Relaxed structures from a DFT study of these cases:
- interstitial S in CuAl2 (I4/mcm)
- a neutral Al vacancy in CuAl2 (I4/mcm)
- S trapped at a vacancy of Al in CuAl2 (I4/mcm)
- a neutral Cu vacancy in CuAl2 (I4/mcm)
- S trapped at a vacancy of Cu in CuAl2 (I4/mcm)
- S migration by the interstitial mechanism in CuAl2 (I4/mcm)

They can include metastable forms, forms that only their symmetry keeps from distorting, and reference structures, such as a clean host or a free molecule. Many lattices were held, and may come from another functional. Learned potentials proposed many of the starting structures, and made any amorphous part.

A supercell (64 Al, 32 Cu and 1 S atoms), relaxed in r2SCAN:
97
Lattice="0 -11.996 0 11.996 0 0 -5.998 -5.998 9.5943" pbc="T T T"
Al 4.002 -10.994 0.013
Al 0.976 -9.921 0.022
Al 6.943 -9.941 0.004
Al 5.055 -8.053 0.004
Al 11.022 -8.071 0.021
Al 7.996 -7 0.011
Al 6.924 -3.974 0.021
Al 5.074 -2.024 0.022
Al 9.86 -5.136 0.075
Al 1.321 -4.318 0.087
Al 10.675 -1.676 0.088
Al 2.138 -0.861 0.078
Cu 0.015 -11.981 1.211
Cu 6.007 -11.986 1.206
Cu 3.01 -8.988 1.206
Cu 8.989 -9.004 1.203
Cu -0.013 -6.011 1.207
Cu 5.992 -6.007 1.202
Cu 3.014 -2.984 1.211
Cu 8.985 -3.013 1.207
Al 3.968 -12.954 2.397
Al 2.042 -11.027 2.397
Al 8.019 -11.016 2.404
Al -0.955 -9.942 2.399
Al 5.051 -9.944 2.402
Al 0.956 -8.05 2.398
Al 6.947 -8.048 2.401
Al 3.98 -6.977 2.404
Al 9.956 -6.966 2.395
Al 8.03 -5.04 2.395
Al 5.053 -3.955 2.399
Al -0.946 -3.946 2.404
Al 0.948 -2.051 2.406
Al 6.945 -2.044 2.398
Al 9.903 -12.901 2.515
Al 2.095 -5.093 2.514
Cu 0.001 -11.989 3.603
Cu 6.001 -12.002 3.593
Cu 2.993 -8.995 3.593
Cu 9.002 -9 3.593
Cu 0.001 -6.004 3.6
Cu 5.996 -5.993 3.593
Cu 3.007 -2.998 3.603
Cu 8.992 -2.999 3.6
Al 3.899 -11.097 4.666
Al 8.098 -6.897 4.666
Al -0.949 -14.046 4.793
Al 5.043 -14.047 4.799
Al 2.014 -12.982 4.804
Al 8.045 -12.957 4.8
Al -2.038 -11.043 4.8
Al 0.949 -9.953 4.799
Al 6.951 -9.95 4.793
Al -0.949 -8.041 4.798
Al 5.045 -8.045 4.794
Al 2.039 -6.951 4.8
Al -2.013 -5.013 4.801
Al 3.952 -5.038 4.8
Al 0.95 -3.95 4.793
Al 6.955 -3.949 4.798
Cu -2.992 -15.002 5.991
Cu 2.992 -14.991 5.991
Cu 0.005 -12.003 5.991
Cu 6.012 -12.012 5.984
Cu -2.984 -9.011 5.985
Cu 2.984 -8.985 5.984
Cu -0.006 -5.993 5.991
Cu 5.984 -5.984 5.984
Al -3.858 -11.136 7.121
Al 4.689 -10.307 7.089
Al 7.311 -7.684 7.091
Al 3.859 -6.858 7.12
Al -0.944 -15.94 7.184
Al 5.03 -15.919 7.172
Al 0.945 -14.051 7.184
Al 6.969 -14.072 7.173
Al -1.992 -13.004 7.176
Al 3.939 -12.995 7.198
Al 2.001 -11.058 7.198
Al -0.923 -9.966 7.172
Al 0.924 -8.028 7.172
Al -2 -6.937 7.199
Al -3.937 -5 7.199
Al 1.992 -4.992 7.176
Cu -2.983 -14.998 8.395
Cu 2.985 -14.994 8.392
Cu 6.003 -12.103 8.393
Cu 0.002 -12.011 8.393
Cu -2.89 -9 8.396
Cu 2.892 -8.994 8.393
S 5.998 -8.995 8.402
Cu -0.002 -5.983 8.395
Cu 5.995 -5.889 8.396
Al 3.93 -16.996 9.591
Al -3.928 -12.992 9.59
Al -2.001 -11.064 9.591
Al 2.003 -6.928 9.59

A supercell (63 Al, 32 Cu and 1 S atoms), relaxed in r2SCAN:
96
Lattice="0 -11.996 0 11.996 0 0 -5.998 -5.998 9.5943" pbc="T T T"
Al 3.983 -10.99 0.015
Al 0.961 -9.945 0.007
Al 11.03 -8.062 0.013
Al 5.034 -8.033 0.019
Al 7.987 -6.984 0.015
Al 2.033 -6.946 0.019
Al 3.944 -5.033 0.016
Al 6.944 -3.96 0.007
Al 5.06 -2.033 0.013
Al 10.977 -1.982 0.045
Al 9.869 -5.115 0.056
Al 2.114 -0.875 0.054
Cu 0.006 -12.017 1.203
Cu 6.011 -11.983 1.197
Cu 2.993 -8.97 1.211
Cu 8.98 -9.013 1.193
Cu -0.048 -6.051 1.214
Cu 5.966 -5.991 1.21
Cu 3.046 -2.956 1.211
Cu 9.016 -3.006 1.204
Al 1.981 -4.983 2.312
Al 3.976 -12.942 2.398
Al 9.932 -12.933 2.428
Al 2.037 -11.027 2.399
Al 8.027 -11.03 2.391
Al -0.96 -9.963 2.392
Al 5.047 -9.945 2.405
Al 0.937 -8.064 2.418
Al 6.943 -8.047 2.405
Al 9.938 -6.977 2.398
Al 3.919 -6.92 2.423
Al 8.026 -5.038 2.399
Al -0.936 -3.97 2.417
Al 5.061 -3.938 2.417
Al 0.969 -2.065 2.417
Al 6.962 -2.042 2.394
Cu 0.005 -12.007 3.601
Cu 6.007 -12.003 3.589
Cu 3.002 -8.992 3.604
Cu 8.998 -9.01 3.586
Cu 0.006 -6.015 3.599
Cu 5.993 -6 3.603
Cu 3.014 -3.007 3.599
Cu 9.007 -3.005 3.603
Al 3.912 -11.095 4.708
Al 8.095 -6.913 4.707
Al -0.928 -14.069 4.773
Al 5.048 -14.045 4.798
Al 2.03 -12.98 4.811
Al 8.054 -12.962 4.789
Al -2.035 -11.056 4.787
Al 0.946 -9.958 4.794
Al 6.959 -9.962 4.786
Al -0.954 -8.049 4.796
Al 5.047 -8.047 4.796
Al 2.045 -6.946 4.804
Al -2.017 -5.031 4.811
Al 3.946 -5.044 4.804
Al 0.985 -3.986 4.796
Al 6.958 -3.947 4.795
Cu -2.992 -15.004 5.998
Cu 3.005 -15 6
Cu 0.007 -12.004 5.997
Cu 6.005 -12.008 5.985
Cu -2.991 -9.008 5.982
Cu 2.98 -8.987 5.991
Cu 0.005 -6.005 5.999
Cu 5.986 -5.981 5.992
Al -3.836 -11.161 7.08
Al 4.852 -10.111 7.073
Al 7.108 -7.856 7.071
Al -0.946 -15.943 7.194
Al 5.049 -15.934 7.205
Al 0.946 -14.05 7.194
Al 6.961 -14.034 7.19
Al -1.965 -13.032 7.181
Al 3.952 -12.952 7.183
Al 2.022 -11.047 7.204
Al -0.963 -9.961 7.186
Al 0.937 -8.05 7.205
Al -2.045 -6.952 7.18
Al 3.925 -6.926 7.213
Al -3.949 -5.023 7.204
Al 2.034 -5.034 7.199
Cu -3.002 -14.987 8.403
Cu 2.995 -14.983 8.393
Cu -0.009 -11.993 8.402
Cu 6.005 -11.993 8.413
Cu -2.999 -9.001 8.408
Cu 2.99 -9.001 8.4
Cu -0.013 -5.996 8.393
Cu 6.001 -5.992 8.4
S 6.514 -9.516 8.623
Al 3.946 -17.037 9.592
Al 0.936 -15.934 9.587
Al 2.038 -6.948 9.593

A supercell (64 Al, 31 Cu and 1 S atoms), relaxed in r2SCAN:
96
Lattice="0 -11.996 0 11.996 0 0 -5.998 -5.998 9.5943" pbc="T T T"
Al 6.931 -9.978 0.003
Al 4.992 -8.045 0.007
Al 1.993 -6.953 0.002
Al 1.004 -4.012 0.004
Al 11.058 -1.994 0
Cu 0.01 -11.999 1.201
Cu 5.973 -11.995 1.198
Cu 9 -9.095 1.202
Cu 2.976 -8.992 1.193
Cu 5.902 -5.995 1.2
S 9.207 -5.994 1.206
Cu 2.969 -3.003 1.205
Cu 8.993 -2.897 1.198
Al 3.933 -12.942 2.402
Al 9.976 -12.927 2.425
Al 8.024 -11.069 2.416
Al 2.046 -11.038 2.401
Al -0.925 -9.997 2.399
Al 4.998 -9.978 2.403
Al 1.007 -7.985 2.384
Al 3.909 -6.952 2.412
Al 2.003 -5.037 2.411
Al 4.994 -3.944 2.394
Al 1.014 -1.977 2.436
Al 6.921 -2.019 2.396
Al 6.882 -8.113 2.45
Al 10.402 -7.36 2.508
Al 7.737 -4.746 2.463
Al -0.841 -3.849 2.516
Cu 0.01 -11.977 3.616
Cu 5.987 -11.999 3.594
Cu 2.986 -8.998 3.597
Cu 8.995 -9.003 3.61
Cu 0.031 -5.97 3.584
Cu 5.995 -6.009 3.605
Cu 3.01 -2.992 3.611
Cu 9.005 -2.986 3.607
Al -0.948 -14.028 4.804
Al 5.019 -14.014 4.801
Al 2.057 -12.941 4.819
Al 8.038 -12.946 4.788
Al -2.052 -11.051 4.81
Al 3.945 -11.046 4.786
Al 0.971 -9.956 4.797
Al 6.964 -9.963 4.784
Al 5.03 -8.039 4.781
Al 2.043 -6.946 4.804
Al 8.065 -6.936 4.811
Al -2.029 -5.051 4.79
Al 3.938 -5.049 4.796
Al 0.972 -3.961 4.805
Al -0.903 -8.074 4.947
Al 6.911 -3.906 4.884
Cu -2.998 -14.99 5.997
Cu 3.003 -14.998 5.999
Cu -0.002 -11.988 6
Cu 6.007 -12.002 5.982
Cu -2.998 -9.003 6.006
Cu 2.994 -8.991 5.987
Cu 0.011 -5.991 6.013
Cu 5.994 -6 5.996
Al 5.099 -9.908 7.032
Al 0.905 -14.09 7.098
Al -0.985 -15.977 7.208
Al 5.051 -15.953 7.196
Al 6.962 -14.035 7.191
Al -2.05 -12.95 7.2
Al 3.972 -12.943 7.206
Al -3.952 -11.05 7.192
Al 2.058 -11.046 7.187
Al -0.961 -9.945 7.216
Al 0.962 -8.034 7.212
Al 6.971 -8.03 7.207
Al -2.054 -6.948 7.208
Al 3.952 -6.948 7.184
Al -3.947 -5.048 7.177
Al 2.045 -5.048 7.207
Cu -2.994 -14.995 8.386
Cu 3.002 -15.006 8.386
Cu -0.008 -11.982 8.388
Cu 6.027 -12.022 8.408
Cu -3.012 -8.998 8.397
Cu 2.99 -8.987 8.382
Cu -0.01 -5.994 8.399
Cu 6.002 -6.013 8.382
Al 5.156 -14.157 9.472
Al 1.748 -13.235 9.517
Al 4.398 -10.636 9.473
Al 0.879 -9.879 9.545
Al 3.969 -17.061 9.572
Al -2.066 -17.045 9.591
Al -4.977 -16.025 9.556
Al -2.092 -11.048 9.585
Al -1.007 -8.009 9.589
Al -3.951 -6.952 9.588
Al 2.03 -6.918 9.576

A supercell (64 Al, 31 Cu and 1 S atoms), relaxed in r2SCAN:
96
Lattice="0 -11.996 0 11.996 0 0 -5.998 -5.998 9.5943" pbc="T T T"
Al 9.948 -11.042 0.002
Al 6.936 -3.953 -0.001
S 0.549 -3.426 0.95
Al 0.089 -5.844 1.129
Cu 0.008 -11.988 1.202
Cu 5.981 -11.995 1.193
Cu 2.996 -8.996 1.184
Cu 8.968 -9.014 1.202
Cu 6.002 -5.997 1.197
Cu 3.004 -3.005 1.199
Cu 8.982 -2.988 1.196
Al 3.959 -12.938 2.408
Al 9.926 -12.919 2.388
Al 2.049 -11.021 2.391
Al 8.021 -11.043 2.4
Al -0.975 -9.958 2.399
Al 5.056 -9.95 2.398
Al 0.96 -8.103 2.413
Al 6.944 -8.058 2.408
Al 4.077 -7.073 2.411
Al 9.923 -6.98 2.402
Al 8.034 -5.045 2.391
Al 5.054 -3.96 2.422
Al 6.929 -2.039 2.385
Al 2.307 -5.151 2.614
Al -1.115 -3.953 2.581
Al 1.138 -1.831 2.556
Cu 0.022 -5.98 3.534
Cu -0.01 -11.971 3.614
Cu 6 -12.002 3.597
Cu 3.013 -9.008 3.595
Cu 8.997 -9.017 3.6
Cu 6.018 -6.008 3.604
Cu 3.026 -2.981 3.63
Cu 8.94 -2.98 3.611
Al -0.962 -14.033 4.803
Al 5.048 -14.038 4.807
Al 8.033 -12.938 4.8
Al -2.056 -11.051 4.8
Al 3.994 -11.014 4.789
Al 6.982 -9.989 4.806
Al 0.959 -9.936 4.8
Al 5.078 -8.074 4.827
Al -0.953 -8.036 4.769
Al 2.058 -6.957 4.796
Al 8.025 -7.003 4.794
Al 3.987 -5.043 4.841
Al 6.928 -3.962 4.807
Al 0.963 -3.944 4.802
Al 2.111 -12.892 4.912
Al -2.1 -5.108 4.861
Cu -3.003 -14.997 5.985
Cu 3.004 -14.996 6.018
Cu -0.007 -11.997 5.997
Cu 5.998 -12.013 6.002
Cu -2.978 -9.016 6.001
Cu 3.009 -8.992 5.987
Cu 0.005 -6.001 5.967
Cu 6.007 -6.014 5.999
Al -0.954 -15.957 7.166
Al 5.037 -15.967 7.215
Al 0.935 -14.052 7.191
Al 6.93 -14.07 7.175
Al 3.927 -12.974 7.213
Al -2.085 -12.914 7.171
Al 2.022 -11.02 7.194
Al 5.061 -9.967 7.184
Al -0.934 -9.937 7.187
Al 6.974 -8.065 7.185
Al 0.956 -8.032 7.181
Al -2.019 -6.952 7.179
Al 3.93 -6.923 7.161
Al -3.956 -5.044 7.188
Al 2.019 -5.033 7.19
Al -4.03 -10.981 7.297
Cu -3 -14.995 8.367
Cu 2.961 -15.025 8.399
Cu 5.933 -12.075 8.393
Cu -0.025 -11.992 8.386
Cu -2.952 -8.954 8.389
Cu 3.006 -8.983 8.382
Cu 0.005 -5.993 8.377
Cu 6.008 -6.026 8.395
Al -3.872 -12.97 9.518
Al 3.803 -11.077 9.517
Al 4.954 -7.96 9.548
Al -3.877 -6.865 9.54
Al -2.002 -16.989 9.572
Al -5.03 -15.955 9.579
Al 0.923 -15.951 9.589
Al 4.997 -14.123 9.577
Al -0.958 -14.037 9.561
Al 1.986 -13.001 9.587
Al -2.03 -11.016 9.59
Al -0.945 -8.023 9.58
Al 2.026 -6.939 9.584
